Relaxed structures: P4/mmm K2PtCl4(100) on P4/mmm K2PdCl4(100)

2 cells of K2PtCl4(100) on 2 of K2PdCl4(100), with [010] along [010]; the film is strained by +0.4% and −0.9% in the plane and +0.2% along its normal. The learned potential PET-MAD placed the film on the substrate, for up to three pairs of terminations. DFT then relaxed up to 6 Å on each side of the interface, with the rest of the substrate held and the rest of the film rigid, and the same atoms of each slab alone.

The interface (48 Cl, 24 K, 6 Pd and 6 Pt atoms), relaxed in r2SCAN+rVV10:
84
Lattice="0 7.0043 0 -8.0222 0 0 0 0 56" pbc="T T F"
K -2.008 0 7.483
Cl -4.009 1.66 8.972
Cl -0.001 1.656 8.971
Cl -0.008 5.348 8.97
Cl -4.018 5.352 8.968
Pd -8.006 0.001 10.597
Pd -4.025 0.002 10.597
K -6.017 3.504 10.587
K -2.009 3.506 10.667
Cl -8.007 1.637 12.242
Cl -4.025 1.638 12.243
Cl -8.008 5.367 12.243
Cl -4.026 5.368 12.243
K -6.017 0 14.095
K -2.006 0 14.095
Cl -4.011 1.637 15.96
Cl 0 1.637 15.96
Cl -4.011 5.367 15.96
Cl 0 5.367 15.96
Pd -4.011 0 17.597
Pd 0 0 17.597
K -6.017 3.502 17.597
K -2.006 3.502 17.597
Cl -4.011 1.637 19.234
Cl 0 1.637 19.234
Cl -4.011 5.367 19.234
Cl 0 5.367 19.234
K -6.017 0 21.099
K -2.006 0 21.099
Cl -8.016 1.637 22.956
Cl -4.005 1.635 22.957
Cl -8.019 5.362 22.955
Cl -4.006 5.36 22.954
K -6.007 3.5 24.591
K -1.994 3.498 24.593
Pd -8.011 7.001 24.592
Pd -4 6.998 24.592
Cl -8.005 1.635 26.229
Cl -3.996 1.633 26.228
Cl -8.007 5.361 26.227
Cl -3.995 5.358 26.227
K -5.996 6.994 28.091
K -1.986 7 28.09
Cl -7.994 1.63 29.928
Cl -3.985 1.631 29.928
Cl -7.997 5.354 29.926
Cl -3.984 5.354 29.927
K -5.985 3.495 31.56
K -1.974 3.491 31.561
Pt -7.99 6.994 31.56
Pt -3.979 6.994 31.56
Cl -7.984 1.63 33.192
Cl -3.974 1.63 33.193
Cl -7.987 5.353 33.192
Cl -3.974 5.353 33.192
K -5.978 6.993 35.036
K -1.967 6.993 35.036
Cl -7.984 1.627 36.893
Cl -3.973 1.627 36.893
Cl -7.984 5.355 36.893
Cl -3.973 5.355 36.893
K -5.978 3.491 38.53
K -1.967 3.491 38.53
Pt -7.984 6.993 38.529
Pt -3.973 6.993 38.529
Cl -7.984 1.627 40.166
Cl -3.973 1.627 40.166
Cl -7.984 5.355 40.166
Cl -3.973 5.355 40.166
K -5.978 6.993 42.023
K -1.967 6.993 42.023
Cl -7.992 1.634 43.846
Cl -3.963 1.631 43.849
Cl -7.993 5.351 43.848
Cl -3.965 5.35 43.847
K -5.982 3.494 45.443
K -1.968 3.494 45.485
Pt -8.008 6.997 45.486
Pt -3.945 6.993 45.488
Cl -3.932 1.646 47.113
Cl -0.004 1.649 47.113
Cl -3.941 5.334 47.113
Cl -0.01 5.342 47.115
K -5.981 6.995 48.536

The strained slab of P4/mmm K2PtCl4(100) alone (24 Cl, 12 K and 6 Pt atoms), relaxed in r2SCAN+rVV10:
42
Lattice="0 7.0043 0 -8.0222 0 0 0 0 33.6" pbc="T T F"
K -1.964 6.994 6.841
Cl -7.922 1.647 8.208
Cl -4.026 1.649 8.208
Cl -7.923 5.334 8.208
Cl -4.027 5.336 8.207
Pt -7.949 6.993 9.828
Pt -3.999 6.994 9.827
K -5.974 3.492 9.855
K -1.963 3.492 9.861
Cl -7.976 1.624 11.466
Cl -3.969 1.625 11.466
Cl -7.977 5.357 11.466
Cl -3.97 5.358 11.465
K -5.973 6.992 13.306
K -1.961 6.992 13.306
Cl -7.978 1.626 15.164
Cl -3.967 1.626 15.164
Cl -7.978 5.354 15.164
Cl -3.967 5.354 15.164
K -5.973 3.49 16.8
K -1.961 3.49 16.8
Pt -7.978 6.992 16.8
Pt -3.967 6.992 16.8
Cl -7.978 1.626 18.436
Cl -3.967 1.626 18.436
Cl -7.978 5.354 18.436
Cl -3.967 5.354 18.436
K -5.973 6.992 20.294
K -1.961 6.992 20.294
Cl -7.986 1.633 22.117
Cl -3.957 1.63 22.12
Cl -3.959 5.349 22.118
Cl -7.988 5.35 22.118
K -5.977 3.493 23.714
K -1.962 3.493 23.755
Pt -8.002 6.996 23.757
Pt -3.939 6.992 23.758
Cl -8.02 1.648 25.384
Cl -3.926 1.645 25.384
Cl -3.935 5.333 25.384
Cl -0.005 5.341 25.385
K -5.975 6.994 26.807
